Relaxed crystal structures

ZnNi2O4 (P4122), relaxed in r2SCAN+U:
{"group": "P4_122", "cell": {"a": 5.832, "c": 8.093}, "sites": [["Zn", "4c", 0.2475, 0.2475, 0.375], ["Ni", "4a", 0, 0.2538, 0], ["Ni", "4b", 0.5, 0.2573, 0], ["O", "8d", 0.965, 0.7318, 0.2508], ["O", "8d", 0.5184, 0.2659, 0.2315]]}

ZnNi4O8 (C2/m), relaxed in r2SCAN+U:
{"group": "C2/m", "cell": {"a": 10.137, "b": 5.609, "c": 5.78, "beta": 125.42}, "sites": [["Zn", "2b", 0, 0.5, 0], ["Ni", "2d", 0, 0.5, 0.5], ["Ni", "2a", 0, 0, 0], ["Ni", "4e", 0.25, 0.25, 0], ["O", "4i", 0.2519, 0, 0.215], ["O", "4i", 0.7434, 0, 0.2052], ["O", "8j", 0.9738, 0.2526, 0.2178]]}

ZnNi4GeO8 (F-43m), relaxed in r2SCAN+U:
{"group": "F-43m", "cell": {"a": 8.237}, "sites": [["Zn", "4a", 0, 0, 0], ["Ni", "16e", 0.6271, 0.6271, 0.6271], ["Ge", "4c", 0.25, 0.25, 0.25], ["O", "16e", 0.3759, 0.3759, 0.3759], ["O", "16e", 0.8654, 0.8654, 0.8654]]}

ZnNi5O8 (P1), relaxed in r2SCAN+U:
{"group": "P1", "cell": {"a": 5.741, "b": 5.75, "c": 5.751, "alpha": 118.96, "beta": 119.07, "gamma": 90.69}, "sites": [["Zn", "1a", 0, 0, 0], ["Ni", "1a", 0.125, 0.378, 0.7514], ["Ni", "1a", 0.244, 0.7607, 0.5018], ["Ni", "1a", 0.6252, 0.3762, 0.2508], ["Ni", "1a", 0.625, 0.3786, 0.75], ["Ni", "1a", 0.6246, 0.8757, 0.2519], ["O", "1a", 0.3656, 0.6201, 0.2104], ["O", "1a", 0.378, 0.5966, 0.7514], ["O", "1a", 0.4117, 0.1214, 0.2535], ["O", "1a", 0.4206, 0.165, 0.7984], ["O", "1a", 0.836, 0.5902, 0.7051], ["O", "1a", 0.8364, 0.6239, 0.243], ["O", "1a", 0.8703, 0.1601, 0.7473], ["O", "1a", 0.8846, 0.1306, 0.2959]]}
